Relaxed structures from a DFT study of Fe on Si's site at the perfect screw dislocation in Si (Fd-3m)

They can include metastable forms and reference structures, such as a clean host or a free molecule. Learned potentials proposed many of the starting structures, and made any amorphous part.

The defect in the dipole's cell (FeSi575, charge +2, net moment 2 μB), relaxed in r2SCAN:
576
Lattice="20.3435 -18.8596 1.9249 19.8426 18.8596 -1.9245 0 0 15.3992" pbc="T T T"
Si 28.893 9.823 -0.968
Si 26.657 9.086 -0.753
Si 13.279 8.964 -0.684
Si 24.448 5.935 -0.555
Si 13.276 6.608 -0.62
Si 15.5 9.768 -0.553
Si 24.41 13.008 -0.587
Si 17.766 5.874 -0.462
Si 19.986 6.676 -0.456
Si 19.974 9.035 -0.501
Si 22.197 9.836 -0.548
Si 15.496 12.128 -0.52
Si 22.188 12.198 -0.494
Si 17.716 12.928 -0.451
Si 17.798 3.517 -0.315
Si 17.694 15.286 -0.318
Si 19.906 16.098 -0.301
Si 15.741 0.363 -0.016
Si 22.385 0.415 0.001
Si 39.046 0.381 0.006
Si 19.843 18.453 -0.048
Si 13.573 -0.45 0.056
Si 5.591 0.44 0.078
Si 28.804 0.573 0.113
Si 20.178 -2.747 0.28
Si 24.656 -3.487 0.425
Si 13.504 -2.809 0.368
Si 5.484 2.785 0.361
Si 34.526 3.473 0.373
Si 32.31 2.652 0.48
Si 11.317 -3.698 0.646
Si 26.862 -2.64 0.568
Si 7.715 3.509 0.614
Si 11.307 -6.016 0.718
Si 7.707 5.884 0.713
Si 30.03 6.691 0.825
Si 29.113 -6.619 0.893
Si 30.028 9.044 0.909
Si 29.127 -9 0.951
Si 9.053 -6.68 1.036
Si 9.917 9.021 0.984
Si 27.779 6.039 1.139
Si 9.92 6.656 1.06
Si 31.344 -5.889 1.197
Si 27.779 3.731 1.189
Si 12.154 9.763 1.197
Si 25.547 9.848 1.225
Si 31.327 -3.515 1.288
Si 14.408 5.843 1.348
Si 25.543 12.213 1.291
Si 6.761 -2.663 1.373
Si 12.203 2.678 1.356
Si 16.631 6.64 1.439
Si 23.334 6.692 1.392
Si 16.623 8.999 1.387
Si 23.322 9.055 1.361
Si 18.845 9.8 1.424
Si 14.369 12.912 1.392
Si 4.543 -3.487 1.493
Si 33.56 -2.797 1.532
Si 25.606 2.831 1.48
Si 14.425 3.484 1.498
Si 21.111 5.898 1.475
Si 18.835 12.158 1.468
Si 21.053 12.961 1.453
Si 10.286 -0.548 1.608
Si 18.928 2.734 1.641
Si 21.143 3.539 1.616
Si 21.026 15.318 1.597
Si 33.427 -0.453 1.809
Si 2.189 0.413 1.901
Si 12.405 0.355 1.891
Si 19.008 0.382 1.919
Si 35.664 0.354 1.909
Si 25.748 0.512 1.903
Si 16.796 -0.429 1.963
Si 6.674 -0.339 2.025
Si 23.526 -0.349 1.995
Si 19.152 -16.124 2.179
Si 21.363 -15.308 2.201
Si 21.316 -3.52 2.236
Si 16.836 -2.783 2.199
Si 21.346 -12.951 2.339
Si 14.622 -3.583 2.297
Si 23.538 -2.705 2.308
Si 35.644 2.7 2.257
Si 4.357 3.573 2.287
Si 16.882 -12.218 2.372
Si 23.564 -12.146 2.417
Si 16.878 -9.856 2.429
Si 19.1 -9.052 2.392
Si 19.099 -6.69 2.352
Si 14.634 -5.939 2.427
Si 21.319 -5.882 2.371
Si 14.66 -13.022 2.457
Si 23.565 -9.786 2.455
Si 25.779 -6.618 2.542
Si 10.153 -2.771 2.513
Si 31.17 3.494 2.518
Si 12.42 -9.081 2.619
Si 25.784 -8.977 2.598
Si 12.418 -6.734 2.63
Si 28.719 0.618 2.559
Si 27.967 -3.348 2.683
Si 8.811 2.868 2.661
Si 31.156 5.855 2.675
Si 27.98 -5.774 2.762
Si 8.708 0.562 2.934
Si 28.894 9.83 2.89
Si 7.933 -5.866 3.028
Si 28.926 2.88 3.017
Si 11.055 5.85 3.05
Si 32.495 -6.744 3.114
Si 26.669 6.712 3.134
Si 26.663 9.07 3.129
Si 7.943 -3.497 3.151
Si 30.219 -2.756 3.236
Si 11.058 3.483 3.19
Si 13.28 6.633 3.234
Si 13.272 8.995 3.168
Si 24.454 5.906 3.314
Si 19.971 9.028 3.346
Si 15.498 9.777 3.296
Si 22.193 9.828 3.3
Si 15.49 12.136 3.327
Si 24.406 12.997 3.253
Si 34.697 -3.59 3.444
Si 24.488 3.541 3.431
Si 17.759 5.866 3.384
Si 19.98 6.668 3.39
Si 22.186 12.189 3.353
Si 17.71 12.936 3.399
Si 36.911 -2.789 3.544
Si 3.391 -2.72 3.473
Si 15.568 2.697 3.478
Si 17.785 3.507 3.528
Si 17.686 15.295 3.532
Si 22.267 2.757 3.559
Si 19.898 16.103 3.553
Fe 26.97 -0.468 3.711
Si 3.238 -0.379 3.817
Si 36.855 -0.434 3.776
Si 15.613 0.354 3.838
Si 22.338 0.404 3.847
Si 32.375 0.361 3.833
Si 39.065 0.378 3.827
Si 19.824 18.455 3.822
Si 13.384 -0.457 3.937
Si 20.136 -0.404 3.863
Si 5.404 0.436 3.896
Si 22.491 -16.095 4.102
Si 18.02 -15.352 4.134
Si 17.958 -3.567 4.137
Si 20.171 -2.758 4.125
Si 30.2 -0.531 4.106
Si 13.489 -2.802 4.216
Si 5.47 2.795 4.213
Si 34.503 3.479 4.238
Si 18.001 -12.993 4.279
Si 24.685 -12.932 4.344
Si 20.221 -12.187 4.272
Si 20.216 -9.828 4.319
Si 15.756 -6.723 4.339
Si 22.428 -6.669 4.322
Si 17.975 -5.924 4.27
Si 24.635 -3.52 4.303
Si 13.542 -12.238 4.426
Si 15.758 -9.082 4.369
Si 22.437 -9.027 4.367
Si 24.649 -5.876 4.435
Si 32.274 2.684 4.374
Si 26.908 -12.149 4.518
Si 13.54 -9.885 4.499
Si 26.907 -9.794 4.536
Si 11.255 -3.524 4.461
Si 7.655 3.684 4.501
Si 11.265 -5.899 4.554
Si 26.809 -2.651 4.61
Si 7.667 6.003 4.579
Si 29.129 -6.668 4.714
Si 30.015 6.638 4.669
Si 29.131 -9.032 4.777
Si 9.923 9.029 4.833
Si 30.014 9.004 4.753
Si 9.048 -6.667 4.896
Si 9.918 6.669 4.904
Si 31.386 -6.016 5.026
Si 27.802 5.847 5.002
Si 31.394 -3.697 5.09
Si 27.82 3.459 5.077
Si 12.154 9.774 5.073
Si 25.531 9.868 5.071
Si 25.528 12.223 5.143
Si 6.77 -2.696 5.194
Si 12.212 2.649 5.232
Si 14.406 5.83 5.195
Si 23.325 6.689 5.237
Si 16.623 8.997 5.233
Si 23.317 9.053 5.21
Si 14.373 12.913 5.248
Si 4.549 -3.504 5.331
Si 25.633 2.609 5.293
Si 21.104 5.897 5.322
Si 16.63 6.635 5.288
Si 18.846 9.799 5.271
Si 18.838 12.16 5.313
Si 21.059 12.965 5.299
Si 33.577 -2.812 5.371
Si 14.432 3.466 5.351
Si 21.036 15.325 5.442
Si 8.689 0.531 5.456
Si 18.916 2.732 5.483
Si 21.131 3.539 5.457
Si 25.739 0.184 5.606
Si 6.569 -0.372 5.731
Si 33.596 -0.45 5.653
Si 18.988 0.378 5.736
Si 35.779 0.356 5.742
Si 16.792 -0.434 5.763
Si 23.463 -0.42 5.79
Si 2.188 0.411 5.799
Si 12.3 0.324 5.882
Si 19.157 -16.13 6.022
Si 21.369 -15.32 6.046
Si 16.826 -2.787 6.038
Si 14.613 -3.593 6.142
Si 21.269 -3.552 6.089
Si 35.661 2.697 6.096
Si 4.354 3.57 6.143
Si 21.348 -12.963 6.187
Si 16.874 -12.221 6.226
Si 19.092 -9.062 6.245
Si 19.083 -6.704 6.207
Si 21.3 -5.905 6.225
Si 23.477 -2.756 6.16
Si 14.652 -13.022 6.319
Si 23.567 -12.163 6.267
Si 16.871 -9.861 6.282
Si 23.559 -9.808 6.305
Si 14.628 -5.951 6.267
Si 12.403 -9.095 6.441
Si 25.786 -9.032 6.445
Si 12.403 -6.735 6.432
Si 25.778 -6.676 6.392
Si 8.82 2.754 6.368
Si 31.112 3.478 6.418
Si 28.01 -3.575 6.505
Si 10.161 -2.881 6.506
Si 31.129 5.846 6.542
Si 28.007 -5.922 6.605
Si 30.316 -0.586 6.655
Si 28.888 9.807 6.731
Si 10.266 -0.576 6.786
Si 7.915 -5.862 6.886
Si 30.25 -2.894 6.941
Si 11.039 5.845 6.894
Si 26.659 6.701 6.925
Si 26.655 9.056 6.945
Si 32.495 -6.731 7.007
Si 7.912 -3.497 7.03
Si 28.906 2.737 7.047
Si 11.028 3.477 7.012
Si 13.28 8.962 7.013
Si 24.46 5.857 7.122
Si 13.277 6.606 7.079
Si 15.499 9.768 7.146
Si 22.195 9.835 7.147
Si 24.408 13.008 7.112
Si 24.492 3.473 7.225
Si 17.764 5.873 7.235
Si 19.984 6.674 7.24
Si 19.972 9.034 7.197
Si 15.497 12.128 7.176
Si 22.187 12.197 7.204
Si 17.715 12.929 7.246
Si 34.699 -3.591 7.295
Si 3.41 -2.721 7.315
Si 15.582 2.704 7.336
Si 36.909 -2.787 7.401
Si 22.256 2.739 7.388
Si 17.794 3.515 7.38
Si 17.695 15.287 7.378
Si 19.905 16.101 7.397
Si 32.365 0.316 7.547
Si 19.841 18.455 7.643
Si 3.367 -0.377 7.674
Si 20.084 -0.414 7.698
Si 26.648 -0.427 7.733
Si 36.848 -0.435 7.658
Si 15.738 0.361 7.677
Si 22.293 0.388 7.656
Si 39.043 0.381 7.692
Si 13.57 -0.45 7.753
Si 5.592 0.439 7.778
Si 22.485 -16.094 7.962
Si 18.03 -15.347 7.977
Si 17.935 -3.569 7.988
Si 20.145 -2.764 7.975
Si 28.754 0.521 7.984
Si 18.007 -12.991 8.126
Si 20.225 -12.187 8.118
Si 17.959 -5.928 8.121
Si 24.641 -3.525 8.134
Si 13.501 -2.811 8.066
Si 5.484 2.784 8.061
Si 34.516 3.464 8.077
Si 24.686 -12.934 8.204
Si 20.218 -9.829 8.168
Si 15.746 -9.087 8.221
Si 22.438 -9.03 8.215
Si 15.74 -6.727 8.192
Si 22.431 -6.673 8.17
Si 32.297 2.642 8.193
Si 13.519 -12.236 8.281
Si 13.519 -9.87 8.348
Si 24.653 -5.879 8.275
Si 11.314 -3.703 8.345
Si 26.867 -2.729 8.316
Si 7.716 3.506 8.316
Si 26.902 -12.137 8.419
Si 26.906 -9.789 8.417
Si 11.303 -6.023 8.417
Si 7.708 5.88 8.416
Si 30.013 6.668 8.53
Si 29.144 -9.055 8.646
Si 29.148 -6.699 8.582
Si 30.018 9.027 8.61
Si 9.05 -6.691 8.735
Si 9.925 9.005 8.694
Si 27.763 5.996 8.846
Si 9.924 6.645 8.766
Si 31.359 -5.912 8.892
Si 27.751 3.675 8.911
Si 12.159 9.755 8.899
Si 25.546 9.842 8.915
Si 31.354 -3.537 8.978
Si 14.408 5.843 9.049
Si 23.325 9.038 9.044
Si 25.542 12.209 8.985
Si 6.76 -2.663 9.073
Si 12.204 2.681 9.059
Si 16.632 6.639 9.139
Si 23.339 6.669 9.063
Si 16.622 8.999 9.087
Si 18.844 9.799 9.123
Si 14.376 12.908 9.093
Si 4.541 -3.487 9.193
Si 33.581 -2.807 9.226
Si 25.573 2.767 9.201
Si 14.427 3.483 9.199
Si 21.111 5.891 9.167
Si 18.833 12.159 9.168
Si 21.051 12.963 9.151
Si 10.288 -0.548 9.309
Si 18.924 2.73 9.335
Si 21.14 3.532 9.302
Si 21.023 15.32 9.297
Si 33.472 -0.46 9.487
Si 23.336 -0.395 9.643
Si 2.188 0.414 9.597
Si 12.409 0.356 9.592
Si 18.988 0.378 9.615
Si 25.5 0.414 9.553
Si 35.694 0.355 9.593
Si 16.782 -0.432 9.663
Si 6.673 -0.339 9.726
Si 19.152 -16.126 9.875
Si 21.362 -15.311 9.899
Si 21.276 -3.545 9.93
Si 16.827 -2.787 9.901
Si 21.344 -12.954 10.038
Si 14.614 -3.588 9.998
Si 23.487 -2.736 9.989
Si 35.654 2.7 9.953
Si 4.357 3.573 9.987
Si 16.876 -12.226 10.073
Si 23.562 -12.153 10.117
Si 16.871 -9.865 10.129
Si 19.092 -9.062 10.092
Si 19.084 -6.703 10.052
Si 14.627 -5.945 10.127
Si 21.302 -5.901 10.07
Si 14.653 -13.031 10.158
Si 23.563 -9.795 10.155
Si 25.789 -6.638 10.241
Si 10.153 -2.772 10.213
Si 31.156 3.483 10.232
Si 12.411 -9.092 10.319
Si 25.782 -8.992 10.299
Si 12.412 -6.743 10.331
Si 28.044 -3.517 10.334
Si 28.026 -5.88 10.44
Si 8.812 2.867 10.363
Si 31.152 5.847 10.38
Si 28.804 0.557 10.496
Si 8.709 0.561 10.635
Si 28.893 9.832 10.587
Si 7.932 -5.869 10.725
Si 32.506 -6.754 10.815
Si 7.943 -3.499 10.85
Si 28.91 2.866 10.75
Si 11.055 5.852 10.76
Si 26.661 6.722 10.825
Si 26.661 9.078 10.823
Si 30.257 -2.788 10.924
Si 11.059 3.484 10.895
Si 13.281 6.632 10.937
Si 13.273 8.995 10.874
Si 24.405 12.996 10.948
Si 24.442 5.926 11.002
Si 19.972 9.025 11.043
Si 15.5 9.777 10.999
Si 22.196 9.821 10.987
Si 15.489 12.136 11.032
Si 22.186 12.185 11.046
Si 34.708 -3.595 11.145
Si 24.458 3.572 11.118
Si 17.762 5.864 11.084
Si 19.984 6.665 11.086
Si 17.71 12.936 11.102
Si 36.92 -2.79 11.244
Si 3.389 -2.719 11.173
Si 15.572 2.697 11.18
Si 17.791 3.505 11.228
Si 17.685 15.295 11.238
Si 22.25 2.763 11.255
Si 19.897 16.103 11.256
Si 26.779 -0.35 11.41
Si 3.234 -0.377 11.516
Si 36.873 -0.434 11.471
Si 15.621 0.355 11.548
Si 22.287 0.413 11.548
Si 32.51 0.358 11.531
Si 39.077 0.381 11.524
Si 19.822 18.455 11.527
Si 13.39 -0.455 11.641
Si 20.102 -0.404 11.57
Si 5.401 0.437 11.596
Si 22.491 -16.095 11.8
Si 18.027 -15.349 11.832
Si 17.952 -3.568 11.84
Si 20.163 -2.757 11.826
Si 30.399 -0.559 11.793
Si 13.49 -2.801 11.918
Si 5.47 2.795 11.913
Si 34.522 3.488 11.936
Si 18.005 -12.99 11.978
Si 24.685 -12.932 12.044
Si 20.225 -12.183 11.972
Si 20.22 -9.822 12.019
Si 15.753 -6.725 12.04
Si 22.439 -6.658 12.018
Si 17.971 -5.926 11.971
Si 24.642 -3.489 11.97
Si 13.539 -12.242 12.127
Si 15.756 -9.084 12.069
Si 22.442 -9.019 12.066
Si 24.661 -5.852 12.122
Si 26.859 -2.665 12.1
Si 32.304 2.683 12.065
Si 26.908 -12.151 12.22
Si 13.537 -9.888 12.199
Si 26.908 -9.797 12.239
Si 11.257 -3.523 12.161
Si 7.655 3.685 12.202
Si 11.265 -5.898 12.254
Si 7.667 6.004 12.281
Si 29.145 -6.689 12.426
Si 30.024 6.661 12.368
Si 29.136 -9.046 12.489
Si 30.021 9.023 12.452
Si 9.048 -6.665 12.594
Si 9.915 6.678 12.614
Si 9.917 9.042 12.551
Si 31.398 -6.026 12.728
Si 27.804 5.905 12.702
Si 31.411 -3.708 12.797
Si 27.811 3.538 12.774
Si 12.153 9.778 12.778
Si 25.53 9.877 12.767
Si 25.528 12.229 12.84
Si 6.769 -2.696 12.892
Si 12.215 2.649 12.935
Si 14.409 5.83 12.897
Si 23.319 6.708 12.933
Si 16.625 8.996 12.935
Si 23.314 9.065 12.905
Si 4.548 -3.505 13.028
Si 25.587 2.794 13.04
Si 21.104 5.901 13.024
Si 16.633 6.634 12.988
Si 18.849 9.797 12.971
Si 18.84 12.158 13.014
Si 14.37 12.914 12.956
Si 21.062 12.961 12.997
Si 33.593 -2.814 13.074
Si 14.436 3.466 13.052
Si 21.037 15.322 13.142
Si 8.688 0.531 13.156
Si 18.921 2.734 13.189
Si 21.134 3.543 13.165
Si 25.684 0.452 13.328
Si 33.668 -0.453 13.37
Si 6.567 -0.373 13.43
Si 16.806 -0.43 13.479
Si 23.471 -0.368 13.469
Si 2.186 0.412 13.501
Si 19.006 0.383 13.464
Si 35.83 0.359 13.454
Si 12.303 0.325 13.585
Si 19.163 -16.127 13.721
Si 21.373 -15.316 13.746
Si 16.834 -2.783 13.744
Si 14.619 -3.588 13.844
Si 21.298 -3.525 13.782
Si 23.512 -2.711 13.841
Si 35.677 2.701 13.796
Si 4.354 3.574 13.843
Si 21.352 -12.957 13.887
Si 16.884 -12.212 13.925
Si 19.1 -9.049 13.944
Si 19.096 -6.69 13.905
Si 21.315 -5.884 13.92
Si 14.664 -13.013 14.018
Si 23.571 -12.154 13.967
Si 16.879 -9.852 13.981
Si 23.565 -9.796 14.004
Si 14.633 -5.945 13.968
Si 12.409 -9.084 14.141
Si 25.79 -9.011 14.141
Si 12.408 -6.727 14.132
Si 25.787 -6.648 14.083
Si 28.003 -3.488 14.146
Si 8.819 2.753 14.068
Si 31.141 3.502 14.098
Si 10.162 -2.88 14.206
Si 31.146 5.867 14.234
Si 28.006 -5.854 14.277
Si 30.39 -0.581 14.283
Si 10.266 -0.575 14.485
Si 7.916 -5.859 14.585
Si 30.254 -2.877 14.631
Si 11.038 5.845 14.595
Si 26.658 6.741 14.629
Si 32.491 -6.727 14.718
Si 7.913 -3.495 14.729
Si 28.927 2.807 14.703
Si 11.027 3.477 14.712
Si 34.694 -3.59 15.007
Si 3.41 -2.723 15.014
Si 15.586 2.705 15.038
Si 24.471 3.584 14.963
Si 36.906 -2.787 15.108
Si 22.268 2.764 15.105
Si 32.397 0.326 15.234
Si 3.366 -0.378 15.375
Si 20.151 -0.393 15.423
Si 36.853 -0.436 15.383
Si 26.676 -0.329 15.354
Si 22.486 -16.092 15.663
Si 18.041 -15.34 15.677
Si 17.961 -3.554 15.689
Si 18.015 -12.983 15.825
Si 20.232 -12.178 15.818
Si 17.973 -5.914 15.821
Si 24.687 -12.928 15.904
Si 20.226 -9.819 15.867
Si 15.756 -9.075 15.919
Si 22.446 -9.014 15.914
Si 15.752 -6.716 15.891
Si 22.443 -6.654 15.866
Si 13.533 -12.22 15.978
Si 13.529 -9.856 16.046
Si 24.663 -5.849 15.967
Si 26.903 -12.126 16.117
Si 26.904 -9.774 16.114
